Relaxed point defects in La3TaO7 (Cmcm)

Each is one defect in a periodic cell, named by the atoms that it adds and removes. Nearby atoms may have rearranged, and its site needn't be the most stable one. Unless it was free, the lattice is the bulk crystal's, which may come from another functional.

Sr in place of one La atom (La17O42SrTa6, charge +3), loosely relaxed in r2SCAN:
66
Lattice="5.5993 -3.7894 7.778 -5.5993 -3.7894 7.778 0 -7.5788 -7.778" pbc="T T T"
Ta 0.026 -3.858 -3.879
La 0.102 -7.541 -3.838
La 2.554 -9.922 -1.965
La -2.548 -9.78 -1.96
O 1.459 -7.836 -1.963
O -1.411 -7.71 -1.883
O 0.123 -3.332 -1.945
O 4.202 -8.852 -0.309
O -4.114 -8.81 -0.287
O 1.206 -5.493 -0.267
O -1.741 -4.25 -0.26
Ta 0.173 -3.964 -0.036
La 0.099 -7.924 0.05
O -1.377 -9.995 0.242
O 1.408 -10.08 0.277
O 4.228 -11.495 1.692
O -1.441 -7.305 1.774
La 3.099 -9.212 1.916
La -2.547 -5.243 1.916
O -0.026 -4.296 1.905
O -0.145 -11.893 1.962
O -4.051 -11.123 2.01
La -2.995 -9.079 1.951
O 1.555 -7.555 2.014
La 2.585 -5.426 2.011
O 1.721 -10.511 3.532
O -1.159 -9.737 3.62
O -4.223 -6.224 3.573
O -1.506 -2.487 3.629
O 1.313 -2.366 3.632
O 4.179 -6.294 3.703
Ta -0.068 -11.361 3.92
La -0.061 -7.388 3.881
Ta -0.033 -3.777 3.875
O 4.276 -9.12 4.083
O -1.351 -5.296 4.096
O 1.396 -5.175 4.15
O 1.063 -13.01 4.24
O -1.669 -12.42 4.234
O -4.179 -9.055 4.16
O 1.432 -7.764 5.705
O -3.979 -4.012 5.716
O 4.136 -4.03 5.738
O 0.073 -10.789 5.819
La -2.469 -9.953 5.786
La 2.55 -9.813 5.813
O -1.512 -7.805 5.843
La -3.041 -6.071 5.8
O -0.047 -3.361 5.831
La 3.051 -6.077 5.938
O -1.42 -5.272 7.518
Sr 0.18 -14.812 7.589
O 1.351 -5.28 7.583
Ta 0.037 -11.304 7.798
La -0.021 -7.644 7.781
Ta -0.062 -3.895 7.761
O -1.367 -9.875 8.018
O 1.383 -9.837 8.013
O -4.174 -6.357 8.043
O 4.247 -5.065 8.593
O 0.021 -11.858 9.706
O 1.406 -7.403 9.736
La -2.615 -5.368 9.72
O -1.5 -7.457 9.783
La 2.25 -5.28 9.927
La 0.019 -7.833 11.655

Sr in place of one La atom (La17O42SrTa6, charge +2, atomic moments summing to 0.9 μB), loosely relaxed in r2SCAN:
66
Lattice="5.5993 -3.7894 7.778 -5.5993 -3.7894 7.778 0 -7.5788 -7.778" pbc="T T T"
Ta 0.038 -3.862 -3.885
La 0.137 -7.549 -3.783
La 2.567 -9.898 -1.951
La -2.541 -9.782 -1.971
O 1.462 -7.827 -1.933
O -1.412 -7.694 -1.872
O 0.092 -3.347 -1.95
O 4.213 -8.865 -0.29
O -4.098 -8.8 -0.292
O 1.211 -5.484 -0.268
O -1.744 -4.249 -0.249
La 0.084 -7.929 0.047
Ta 0.166 -3.961 -0.039
O -1.386 -10.012 0.242
O 1.417 -10.08 0.28
O 4.23 -11.578 1.58
O -1.437 -7.304 1.763
La 3.073 -9.203 1.927
La -2.546 -5.257 1.922
O -0.011 -4.277 1.909
O -0.153 -11.881 1.959
O -4.106 -11.125 1.997
La -2.991 -9.096 1.959
O 1.556 -7.563 2.025
La 2.586 -5.416 2.001
O 1.742 -10.526 3.529
O -1.133 -9.714 3.606
O -4.198 -6.249 3.57
O -1.499 -2.445 3.611
O 1.314 -2.353 3.645
O 4.18 -6.307 3.686
Ta -0.068 -11.359 3.923
La -0.085 -7.413 3.908
Ta -0.025 -3.773 3.879
O 4.286 -9.13 4.066
O -1.356 -5.272 4.101
O 1.412 -5.149 4.143
O 1.016 -13.038 4.22
O -1.711 -12.357 4.232
O -4.165 -9.057 4.17
O 1.427 -7.772 5.69
O -3.961 -4.002 5.71
O 0.075 -10.807 5.82
La -2.455 -9.938 5.782
La 2.543 -9.811 5.799
La -3.038 -6.061 5.801
O 4.132 -4.03 5.78
O -0.044 -3.356 5.833
O -1.507 -7.812 5.862
La 3.032 -6.088 5.905
Sr 0.215 -14.774 7.548
O -1.404 -5.284 7.524
O 1.378 -5.277 7.595
Ta 0.039 -11.295 7.802
La -0.033 -7.653 7.775
Ta -0.055 -3.904 7.766
O -1.378 -9.89 8.025
O 1.385 -9.838 8.013
O -4.21 -6.327 8.041
O 4.285 -5.096 8.555
O 0.03 -11.862 9.705
O 1.395 -7.405 9.743
La -2.619 -5.356 9.733
O -1.516 -7.446 9.806
La 2.193 -5.319 9.96
La 0.021 -7.82 11.679

Na in place of one La atom (La17NaO42Ta6, charge -2), loosely relaxed in r2SCAN:
66
Lattice="5.5993 -3.7894 7.778 -5.5993 -3.7894 7.778 0 -7.5788 -7.778" pbc="T T T"
La 0.074 -7.304 -3.886
La -2.578 -9.856 -1.968
O -1.496 -7.792 -2.01
La 2.515 -9.808 -1.948
O 1.423 -7.724 -1.918
O -0.085 -3.264 -1.947
O -4.314 -9.061 -0.283
O 4.084 -8.774 -0.314
O -1.302 -5.248 -0.261
O 1.593 -4.871 -0.348
Ta -0.014 -3.781 -0.001
La -5.509 -11.38 0.069
La -0.129 -7.801 0.051
O 1.374 -9.983 0.249
O -1.347 -9.947 0.151
O -0.079 -11.84 1.938
O 4.152 -11.184 1.93
La 3.05 -9.116 1.921
O -1.454 -7.412 1.935
O 1.457 -7.405 1.882
La 2.573 -5.337 1.918
O 0.08 -4.304 1.916
O -4.147 -11.165 2.006
Na -2.84 -9.255 1.979
La -2.545 -5.416 1.954
O 1.529 -10.134 3.579
O 4.201 -6.109 3.649
O -1.525 -2.62 3.577
O 1.352 -2.407 3.637
O -1.246 -9.881 3.729
O -4.239 -6.114 3.662
Ta 0 -11.352 3.901
Ta -5.576 -7.552 3.87
La -0.076 -7.54 3.855
Ta -0.002 -3.83 3.881
O 1.314 -12.902 4.123
O 4.198 -8.956 4.14
O -1.33 -5.344 4.122
O 1.411 -5.223 4.122
O -1.478 -12.665 4.181
O -4.249 -8.921 4.23
O 0.123 -10.898 5.835
La 2.566 -9.823 5.812
O -1.428 -7.768 5.835
O 1.476 -7.77 5.827
La 3.051 -6.017 5.825
O -4.113 -4.027 5.821
O -0.007 -3.373 5.805
La -2.488 -9.864 5.857
La -3.09 -6.134 5.886
O 4.14 -3.928 5.866
O -1.438 -5.196 7.513
O 1.393 -5.189 7.53
Ta 0.068 -11.408 7.8
La 0.001 -7.661 7.799
Ta -0.036 -3.828 7.776
O 1.422 -9.961 8.021
O -1.312 -9.834 7.99
O -4.313 -6.005 8.035
O 4.149 -6.227 8.064
O -0.154 -11.791 9.723
O -1.489 -7.36 9.745
O 1.452 -7.427 9.704
La -2.592 -5.262 9.748
La 2.539 -5.342 9.747
La 0.004 -7.601 11.672

Na in place of one La atom (La17NaO42Ta6), loosely relaxed in r2SCAN:
66
Lattice="5.5993 -3.7894 7.778 -5.5993 -3.7894 7.778 0 -7.5788 -7.778" pbc="T T T"
La 0.002 -7.547 -3.947
Ta -0.003 -3.901 -3.911
La 2.542 -9.763 -1.977
O -1.501 -7.813 -1.997
La -2.506 -9.915 -1.886
O 1.395 -7.744 -1.881
O -0.123 -3.39 -1.938
O 4.185 -8.942 -0.303
O 1.463 -5.159 -0.348
O -1.311 -5.425 -0.126
Ta 0.024 -11.353 -0.002
La -0.019 -7.719 0
Ta 0.007 -3.87 -0.007
O -1.26 -9.862 0.142
O 1.442 -9.949 0.22
Na -3.23 -9.255 1.791
O -4.244 -11.246 1.888
O 4.065 -11.199 1.913
La 3.021 -9.104 1.909
O 1.422 -7.356 1.928
La 2.574 -5.298 1.889
O -0.04 -11.788 1.969
La -2.541 -5.572 2.012
O 0.039 -4.328 1.952
O -1.635 -7.774 2.379
O -1.45 -9.044 3.2
O 1.365 -9.961 3.641
O 4.227 -6.161 3.633
O 1.431 -2.387 3.613
O -4.225 -6.229 3.719
O -1.37 -2.404 3.654
Ta 0.148 -11.424 3.9
Ta 0.034 -3.787 3.869
La 0.12 -7.4 4.034
O 4.141 -9.014 4.109
O 1.44 -5.194 4.133
O 1.236 -12.91 4.152
O -1.725 -11.894 4.16
O -4.318 -9.075 4.185
O -1.344 -5.219 4.175
La -2.542 -9.819 5.682
O 0.09 -10.797 5.805
La 3.098 -5.982 5.845
O 4.161 -3.884 5.754
O 0.111 -3.35 5.814
La 2.605 -9.836 5.883
O -1.378 -7.758 5.93
O 1.558 -7.747 5.92
La -3.038 -6.115 5.921
O -4.124 -4.047 5.853
O 1.324 -12.786 7.416
O -1.473 -5.029 7.494
O 1.393 -5.213 7.585
La 0.021 -14.987 7.763
Ta 0.02 -11.379 7.764
La 0.051 -7.742 7.84
O -1.368 -9.916 7.963
O 4.166 -6.296 8.035
O 1.401 -9.967 8.066
O -4.206 -6.276 8.059
O -0.117 -11.825 9.698
La 2.628 -5.462 9.681
La -2.583 -5.225 9.698
O 1.602 -7.577 9.777
O -1.405 -7.338 9.778
La 0.072 -7.911 11.641

Na in place of one La atom (La17NaO42Ta6, charge +2), loosely relaxed in r2SCAN:
66
Lattice="5.5993 -3.7894 7.778 -5.5993 -3.7894 7.778 0 -7.5788 -7.778" pbc="T T T"
La -0.025 -7.56 -3.931
Ta 0.041 -3.909 -3.881
La 2.497 -9.773 -1.982
O 1.391 -7.755 -1.953
O -1.519 -7.828 -1.892
O 0.002 -3.385 -1.91
La -2.527 -9.921 -1.774
O 4.124 -8.915 -0.273
O 1.349 -5.354 -0.259
O -1.377 -5.302 -0.166
La 0.078 -7.472 -0.052
Ta 0.015 -3.842 0.026
O 1.339 -9.913 0.229
O -1.43 -9.865 0.666
O -0.926 -9.136 1.827
O -4.316 -11.297 1.888
Na -3.457 -9.223 1.908
O -1.608 -7.817 1.933
La 2.562 -5.213 1.937
O 0.084 -11.864 1.984
O 3.988 -11.178 1.959
La 2.977 -9.079 1.958
O 1.445 -7.294 2.002
La -2.562 -5.565 1.993
O -0.061 -4.317 1.992
O 1.433 -2.458 3.605
O 1.203 -9.89 3.666
O -4.191 -6.227 3.706
O 4.262 -6.168 3.658
O -1.4 -2.401 3.742
Ta -0.002 -3.777 3.911
Ta 0.167 -11.471 3.952
La 0.164 -7.318 4.045
O -1.722 -11.811 4.095
O 1.305 -12.924 4.225
O -4.211 -9.053 4.153
O 4.182 -9.018 4.159
O -1.352 -5.267 4.179
O 1.402 -5.203 4.2
O 4.121 -3.876 5.734
O 0.064 -10.857 5.842
La -2.568 -9.891 5.836
O -1.407 -7.82 5.821
La 3.161 -6.025 5.824
La 2.587 -9.841 5.887
O 1.54 -7.734 5.886
La -3.027 -6.083 5.902
O -4.15 -4.039 5.894
O 0.062 -3.289 5.879
O 1.295 -12.809 7.469
O -1.56 -4.736 7.47
O 1.399 -5.254 7.559
La -0.071 -14.97 7.772
Ta 0.004 -11.406 7.804
La 0.058 -7.843 7.838
Ta 0.157 -3.872 7.805
O -1.372 -9.896 8.015
O 4.309 -6.159 8.028
O 1.376 -9.97 8.061
O -4.003 -6.52 8.126
O -0.098 -11.852 9.728
O 1.619 -7.584 9.736
La -2.574 -5.193 9.693
O -1.348 -7.308 9.774
La 2.667 -5.498 9.751
La 0.089 -7.9 11.656

Na in place of one La atom (La17NaO42Ta6, charge +1, atomic moments summing to 0.9 μB), loosely relaxed in r2SCAN:
66
Lattice="5.5993 -3.7894 7.778 -5.5993 -3.7894 7.778 0 -7.5788 -7.778" pbc="T T T"
La 0.006 -7.524 -3.972
Ta 0.033 -3.907 -3.911
La 2.51 -9.795 -1.978
O -1.507 -7.798 -2.02
La -2.494 -9.889 -1.885
O 1.377 -7.777 -1.93
O -0.024 -3.416 -1.921
O 4.147 -8.869 -0.309
O 1.398 -5.353 -0.294
La 0.019 -7.677 -0.064
O -1.33 -5.466 -0.122
Ta 0.024 -11.347 0.011
Ta 0.038 -3.916 0
O -1.303 -9.907 0.188
O 1.423 -9.917 0.217
O -1.417 -2.595 0.288
Na -3.349 -9.256 1.703
O -4.262 -11.266 1.841
O 4.054 -11.166 1.893
La 2.995 -9.083 1.924
La 2.569 -5.269 1.916
O -0.001 -11.784 1.982
O 1.392 -7.351 1.969
La -2.544 -5.433 1.984
O 0.015 -4.378 1.974
O -1.605 -7.856 2.281
O -1.562 -8.957 3.053
O 1.285 -9.926 3.643
O -1.403 -2.445 3.625
O 1.421 -2.41 3.6
O -4.186 -6.233 3.688
O 4.249 -6.188 3.655
Ta 0.146 -11.454 3.935
Ta 0.022 -3.773 3.873
O -1.732 -11.874 4.145
O -4.24 -9.07 4.149
O 4.184 -9.031 4.116
La 0.173 -7.322 4.075
O 1.248 -12.93 4.181
O -1.339 -5.265 4.164
O 1.448 -5.195 4.177
O 0.057 -10.788 5.815
La -2.557 -9.888 5.807
O 4.172 -3.873 5.758
O 0.054 -3.339 5.819
La 2.602 -9.826 5.889
O -1.403 -7.811 5.858
O 1.555 -7.72 5.929
La -3.021 -6.106 5.902
La 3.141 -5.994 5.874
O -4.108 -4.048 5.893
O 1.314 -12.735 7.398
O -1.38 -5.143 7.515
O 1.45 -5.161 7.568
La -0.001 -14.868 7.738
Ta 0.017 -11.328 7.786
La 0.006 -7.661 7.849
O -1.369 -9.866 8.01
O 1.392 -9.922 8.07
O -4.081 -6.48 8.105
O -0.079 -11.845 9.698
La 2.614 -5.413 9.679
La -2.564 -5.214 9.693
O 1.573 -7.525 9.754
O -1.398 -7.328 9.836
La 0.084 -7.901 11.646

Na in place of one La atom (La17NaO42Ta6, charge +4), loosely relaxed in r2SCAN:
66
Lattice="5.5993 -3.7894 7.778 -5.5993 -3.7894 7.778 0 -7.5788 -7.778" pbc="T T T"
La -0.067 -7.718 -3.925
La 2.532 -9.737 -1.954
O -0.069 -3.435 -1.999
La -2.561 -9.957 -1.904
O -1.582 -7.871 -1.943
O 1.317 -7.685 -1.893
O 3.931 -8.459 -0.367
O 1.616 -4.921 -0.368
O -1.232 -5.421 -0.138
La -0.082 -7.836 -0.014
Ta -0.01 -3.859 -0.007
La 0.059 -0.174 0.002
O -1.371 -10.003 0.22
O 1.39 -9.949 0.218
Na -3.315 -9.334 1.484
O 4.056 -11.2 1.849
La 3.007 -9.108 1.876
O 1.375 -7.337 1.874
La 2.522 -5.234 1.896
O 0.04 -4.28 1.936
O 0.006 -11.796 2.002
O -4.239 -11.282 1.972
La -2.567 -5.485 1.986
O -1.826 -7.847 2.432
O -2.095 -8.974 3.314
O 1.282 -9.882 3.615
O 4.12 -6.232 3.597
O -1.373 -2.393 3.648
O -4.267 -6.196 3.674
O 1.421 -2.404 3.659
Ta 5.464 -7.486 3.8
O -3.37 -8.922 3.909
Ta 0.009 -3.798 3.891
Ta 0.181 -11.458 3.952
La 0.167 -7.383 4.039
O 4.454 -9.155 4.094
O -1.353 -5.256 4.138
O 1.406 -5.227 4.132
O 1.267 -12.962 4.168
O -1.68 -11.887 4.2
O 0.161 -10.774 5.822
O -4.077 -4.15 5.84
O 4.173 -3.85 5.784
O 0.036 -3.373 5.836
La 2.667 -9.789 5.861
O -1.342 -7.848 5.855
O 1.586 -7.716 5.893
La -3.039 -6.239 5.907
La 3.024 -5.901 5.891
La -2.384 -10.018 6.065
O 1.124 -12.94 7.371
O -1.347 -5.258 7.555
O 1.421 -5.226 7.594
Ta 0.099 -11.384 7.785
La 0.017 -7.563 7.828
Ta 0.005 -3.823 7.79
O 1.536 -10.066 8.037
O 4.217 -6.229 7.99
O -1.204 -9.741 8.126
O -4.262 -6.131 8.053
O -0.05 -11.858 9.698
O 1.571 -7.529 9.749
La 2.601 -5.428 9.691
La -2.535 -5.208 9.754
O -1.439 -7.301 9.872
La 0.111 -7.767 11.68

Na in place of one La atom (La17NaO42Ta6, charge +3, atomic moments summing to 0.9 μB), loosely relaxed in r2SCAN:
66
Lattice="5.5993 -3.7894 7.778 -5.5993 -3.7894 7.778 0 -7.5788 -7.778" pbc="T T T"
La -0.035 -7.573 -3.929
Ta 0.037 -3.916 -3.882
La 2.506 -9.767 -1.985
O 1.397 -7.74 -1.961
O -1.506 -7.843 -1.866
O -0.01 -3.384 -1.911
La -2.538 -9.941 -1.796
O 4.131 -8.931 -0.271
O 1.36 -5.334 -0.264
O -1.371 -5.307 -0.163
La 0.093 -7.412 -0.092
Ta 0.008 -3.827 0.029
O 1.334 -9.931 0.233
O -1.413 -9.844 0.744
O -0.877 -9.113 1.829
O -4.302 -11.287 1.889
Na -3.513 -9.192 1.911
La 2.569 -5.213 1.925
O 0.08 -11.882 1.981
O 3.989 -11.177 1.952
La 2.977 -9.086 1.959
O -1.601 -7.859 1.999
O 1.436 -7.288 1.985
La -2.562 -5.557 2
O -0.066 -4.319 1.99
O 4.255 -6.179 3.648
O 1.424 -2.44 3.602
O 1.204 -9.895 3.656
O -4.195 -6.23 3.707
O -1.397 -2.391 3.74
Ta 0.174 -11.477 3.949
Ta 0.001 -3.773 3.906
O -1.719 -11.807 4.09
La 0.163 -7.298 4.079
O 1.312 -12.931 4.222
O -4.206 -9.048 4.153
O 4.189 -9.039 4.155
O -1.354 -5.26 4.187
O 1.406 -5.197 4.191
O 4.117 -3.879 5.73
O 0.067 -10.857 5.839
La -2.55 -9.881 5.82
O -1.394 -7.805 5.835
La 3.161 -6.029 5.818
La 2.587 -9.852 5.88
O 1.549 -7.748 5.889
La -3.033 -6.085 5.905
O -4.164 -4.046 5.885
O 0.071 -3.29 5.877
O 1.3 -12.817 7.468
O -1.599 -4.656 7.479
O 1.37 -5.297 7.55
La -0.075 -14.972 7.747
Ta 0.004 -11.415 7.801
La 0.07 -7.866 7.834
Ta 0.166 -3.892 7.796
O -1.37 -9.908 8.01
O 4.302 -6.154 8.027
O 1.385 -9.981 8.066
O -4.017 -6.505 8.13
O -0.1 -11.86 9.726
O 1.618 -7.587 9.742
La 2.662 -5.503 9.75
La -2.569 -5.192 9.697
O -1.373 -7.315 9.765
La 0.091 -7.912 11.659

Hf in place of one Ta atom (HfLa18O42Ta5, charge +1), loosely relaxed in r2SCAN:
66
Lattice="5.5993 -3.7894 7.778 -5.5993 -3.7894 7.778 0 -7.5788 -7.778" pbc="T T T"
La -0.043 -7.536 -3.904
La 2.468 -9.835 -2.015
O 1.368 -7.767 -1.998
La -2.556 -9.856 -1.948
O -1.52 -7.763 -1.942
O -0.018 -3.318 -1.943
O -4.221 -9.159 -0.254
O 3.812 -8.26 -0.34
O -1.352 -5.242 -0.245
O 1.44 -5.183 -0.246
Ta 0.009 -11.319 0.02
La -0.04 -7.575 0.005
Ta 0.009 -3.837 -0.018
La 0.115 -0.255 0.045
O 1.44 -9.973 0.248
O -1.351 -9.913 0.246
O 4.168 -11.103 1.829
O -0.017 -11.837 1.945
O -1.528 -7.393 1.941
O 0.012 -4.28 1.947
O -4.093 -11.264 2.004
La -3.023 -9.195 1.983
La 3.037 -9.049 1.988
O 1.369 -7.391 2.003
La -2.556 -5.299 1.951
La 2.466 -5.325 2.016
O 1.471 -10.02 3.58
O 4.178 -6.242 3.606
O -4.241 -6.118 3.638
O -1.369 -2.355 3.618
O 1.426 -2.435 3.618
O -1.331 -9.912 3.652
Ta 0.032 -11.369 3.917
Ta -5.567 -7.578 3.863
La -0.055 -7.618 3.896
Ta -0.021 -3.789 3.889
O 1.36 -12.826 4.144
O 4.268 -9.034 4.128
O -1.422 -12.704 4.174
O -4.13 -8.927 4.201
O -1.37 -5.221 4.162
O 1.426 -5.142 4.162
O 0.105 -10.818 5.808
La -2.564 -9.897 5.788
La 2.578 -9.753 5.798
O 1.502 -7.683 5.769
La -3.031 -6.121 5.824
La 3.098 -5.98 5.818
O -4.104 -4.05 5.809
O 0.012 -3.297 5.832
O 4.176 -3.879 5.904
O -1.426 -7.844 5.955
O -1.366 -5.175 7.51
O 1.405 -5.184 7.528
La 0.124 -7.314 7.74
Hf 0.243 -11.369 7.779
O 1.379 -9.79 8.032
O -4.195 -6.181 8.028
O 4.235 -6.191 8.046
O -1.79 -10.689 8.117
O -1.426 -7.49 9.65
O 0.105 -11.914 9.75
La -2.498 -5.386 9.743
La 2.568 -5.25 9.73
O 1.498 -7.318 9.751
La 0.043 -7.577 11.665

Hf in place of one Ta atom (HfLa18O42Ta5, atomic moments summing to 0.9 μB), loosely relaxed in r2SCAN:
66
Lattice="5.5993 -3.7894 7.778 -5.5993 -3.7894 7.778 0 -7.5788 -7.778" pbc="T T T"
La -0.043 -7.591 -3.895
La 2.499 -9.839 -1.985
O 1.39 -7.763 -1.966
La -2.579 -9.854 -1.93
O -1.511 -7.769 -1.938
O -0.043 -3.298 -1.933
O 3.997 -8.675 -0.371
O -1.362 -5.233 -0.252
O 1.425 -5.156 -0.26
O -4.216 -9.161 -0.232
Ta -0.01 -11.345 0.012
La -0.043 -7.574 0.005
Ta -0.01 -3.811 -0.01
La 0.094 -0.166 0.031
O 1.428 -10.004 0.263
O -1.36 -9.922 0.252
O -0.043 -11.857 1.935
O 4.17 -11.128 1.861
La 3.076 -9.039 1.937
O -1.517 -7.387 1.937
La -2.578 -5.302 1.932
O -0.01 -4.271 1.946
O -4.105 -11.242 2.02
La -3.037 -9.175 1.987
O 1.393 -7.394 1.971
La 2.497 -5.32 1.986
O 1.513 -10.091 3.543
O 4.16 -6.255 3.616
O -4.268 -6.076 3.645
O 1.4 -2.418 3.617
O -1.381 -2.35 3.63
O -1.307 -9.897 3.654
Ta 0.026 -11.365 3.906
Ta -5.572 -7.583 3.873
La -0.051 -7.573 3.886
Ta -0.023 -3.788 3.889
O 1.332 -12.867 4.136
O 4.291 -9.048 4.125
O -1.38 -5.226 4.149
O -1.441 -12.687 4.166
O -4.084 -8.851 4.238
O 1.405 -5.149 4.166
O 0.135 -10.822 5.789
La -2.526 -9.907 5.841
La 2.561 -9.773 5.792
O 1.49 -7.705 5.756
La -3.053 -6.123 5.818
La 3.085 -5.997 5.814
O -4.107 -4.045 5.822
O -0.011 -3.305 5.834
O -1.423 -7.821 5.922
O 4.177 -3.917 5.874
O -1.397 -5.181 7.505
O 1.377 -5.213 7.526
Hf 0.15 -11.368 7.778
La 0.098 -7.408 7.756
O 1.383 -9.786 8.009
O -4.22 -6.154 8.029
O 4.204 -6.185 8.052
O -1.603 -10.272 8.151
O -1.428 -7.451 9.681
O 1.496 -7.323 9.735
La -2.512 -5.371 9.745
La 2.542 -5.249 9.735
O 0.137 -11.912 9.768
La 0.051 -7.579 11.661

Hf in place of one Ta atom (HfLa48O112Ta15, charge -1), relaxed in r2SCAN:
176
Lattice="0 15.1577 0 0 0 -15.556 -11.1987 7.5788 -7.778" pbc="T T T"
O -9.742 7.764 -21.378
La -8.658 9.839 -21.39
O -9.74 15.354 -21.368
La -8.671 17.425 -21.405
O -6.988 8.994 -19.703
O -9.802 12.784 -19.695
O -6.996 16.567 -19.708
O -9.804 20.35 -19.705
Ta -11.197 11.368 -19.452
La -11.197 7.58 -19.447
La -5.599 11.38 -19.441
O -7 6.188 -19.19
O -9.798 9.972 -19.16
O -6.988 13.756 -19.188
O -9.806 17.549 -19.186
O -4.141 3.61 -17.507
O -9.742 7.391 -17.499
O -5.596 8.066 -17.502
La -8.146 9.113 -17.503
La -3.042 9.127 -17.497
O -7.055 11.184 -17.502
O -4.141 11.199 -17.497
O -11.194 11.863 -17.491
La -8.656 12.899 -17.506
O -9.736 14.975 -17.495
O -5.61 15.648 -17.503
La -8.145 16.694 -17.509
La -3.051 16.695 -17.485
O -7.054 18.765 -17.499
La -8.654 20.482 -17.504
O -1.424 2.298 -15.801
O -7.015 6.2 -15.817
O -4.234 6.167 -15.822
O -9.803 9.965 -15.816
O -1.421 9.993 -15.824
O -6.972 13.741 -15.813
O -4.17 13.807 -15.822
O -9.806 17.551 -15.817
La -5.588 3.786 -15.555
Hf 0 3.806 -15.554
Ta -5.603 7.584 -15.559
Ta -11.197 11.373 -15.557
La -5.604 11.353 -15.555
Ta -5.6 15.167 -15.556
O -1.438 5.28 -15.313
O -6.983 9.009 -15.301
O -4.199 8.978 -15.297
O -9.797 12.777 -15.297
O -1.379 12.77 -15.294
O -7.02 16.548 -15.299
O -4.247 16.611 -15.298
O -9.804 20.356 -15.3
La -2.542 2.268 -13.611
O -0.001 3.274 -13.563
O -4.146 3.987 -13.603
La -8.143 6.05 -13.609
La -3.044 6.053 -13.631
O -5.606 7.108 -13.614
O -9.736 7.77 -13.619
O -1.451 7.776 -13.602
La -2.533 9.84 -13.621
La -8.662 9.85 -13.605
O -0.012 10.882 -13.609
O -7.052 11.56 -13.611
O -4.14 11.559 -13.618
La -8.14 13.632 -13.615
La -3.035 13.623 -13.618
O -5.588 14.687 -13.615
O -9.742 15.35 -13.618
O -1.464 15.355 -13.588
La -8.656 17.419 -13.614
O -7.056 19.136 -13.616
O -9.787 12.759 -11.958
O -1.386 5.215 -11.92
O -6.992 8.991 -11.926
O -4.206 8.992 -11.927
O -1.39 12.781 -11.924
O -6.999 16.561 -11.927
O -4.213 16.576 -11.922
O -9.798 20.356 -11.928
La -5.601 3.798 -11.666
Ta -5.599 7.586 -11.668
La 0.001 7.567 -11.667
La -5.6 11.368 -11.668
Ta -0.002 11.369 -11.67
La -11.197 15.161 -11.67
Ta -5.597 15.164 -11.667
Ta -11.195 18.958 -11.669
O -1.411 2.409 -11.379
O -6.992 6.18 -11.409
O -4.205 6.185 -11.408
O -9.812 9.953 -11.417
O -1.4 9.975 -11.403
O -6.983 13.753 -11.417
O -4.197 13.765 -11.411
O -9.807 17.548 -11.415
O -9.735 14.974 -9.757
O -4.149 3.611 -9.723
La -2.537 5.32 -9.731
O -9.746 7.396 -9.726
O -1.46 7.397 -9.717
O -5.595 8.067 -9.723
La -8.153 9.12 -9.706
La -3.053 9.115 -9.727
O -7.052 11.187 -9.726
O -4.14 11.189 -9.722
O 0 11.854 -9.723
La -8.66 12.906 -9.722
La -2.543 12.906 -9.723
O -1.457 14.975 -9.721
O -5.602 15.642 -9.724
La -8.16 16.699 -9.722
La -3.055 16.697 -9.722
O -7.064 18.767 -9.719
O -11.181 19.432 -9.722
La -8.662 20.491 -9.713
O -1.399 2.392 -8.04
O -6.998 6.196 -8.039
O -4.207 6.176 -8.038
O -9.769 9.889 -8.023
O -1.395 9.972 -8.038
O -6.968 13.747 -8.042
O -4.188 13.776 -8.035
O -9.831 17.499 -8.036
La 0.001 0.01 -7.779
La -5.599 3.791 -7.778
Ta -5.595 7.588 -7.779
La 0.001 7.576 -7.781
La -5.604 11.372 -7.78
Ta 0 11.374 -7.781
La -11.189 15.077 -7.773
Ta -5.598 15.164 -7.779
Ta -11.193 18.942 -7.781
O -1.393 5.203 -7.521
O -6.966 9.007 -7.515
O -4.19 8.983 -7.521
O -1.394 12.779 -7.52
O -9.774 12.876 -7.536
O -7.003 16.56 -7.522
O -4.214 16.582 -7.522
O -9.746 20.27 -7.503
La -8.154 13.631 -5.85
La -2.539 2.271 -5.83
O -0.002 3.305 -5.846
O -4.143 3.984 -5.837
La -8.153 6.043 -5.842
La -3.054 6.054 -5.836
O -5.6 7.108 -5.836
O -1.456 7.776 -5.838
La -2.543 9.844 -5.835
O 0 10.898 -5.835
O -7.053 11.561 -5.834
O -4.141 11.564 -5.834
La -3.052 13.635 -5.828
O -5.595 14.685 -5.835
O -1.459 15.352 -5.84
O -7.051 19.132 -5.833
O -1.402 5.192 -4.179
O -4.2 8.988 -4.147
O -1.387 12.786 -4.144
O -4.21 16.572 -4.148
La 0 0.023 -3.89
Ta 0 3.8 -3.883
Ta -5.599 7.586 -3.891
Ta -5.6 15.164 -3.89
La -5.597 18.944 -3.893
O -1.393 2.381 -3.641
O -4.21 6.179 -3.635
O -1.397 9.984 -3.633
O -4.203 13.763 -3.629
O 0 4.317 -1.995
O -1.457 7.405 -1.969
O -1.456 14.978 -1.963
La -2.539 5.333 -1.945
La -2.525 12.907 -1.931
La -0.01 0.148 -0.017
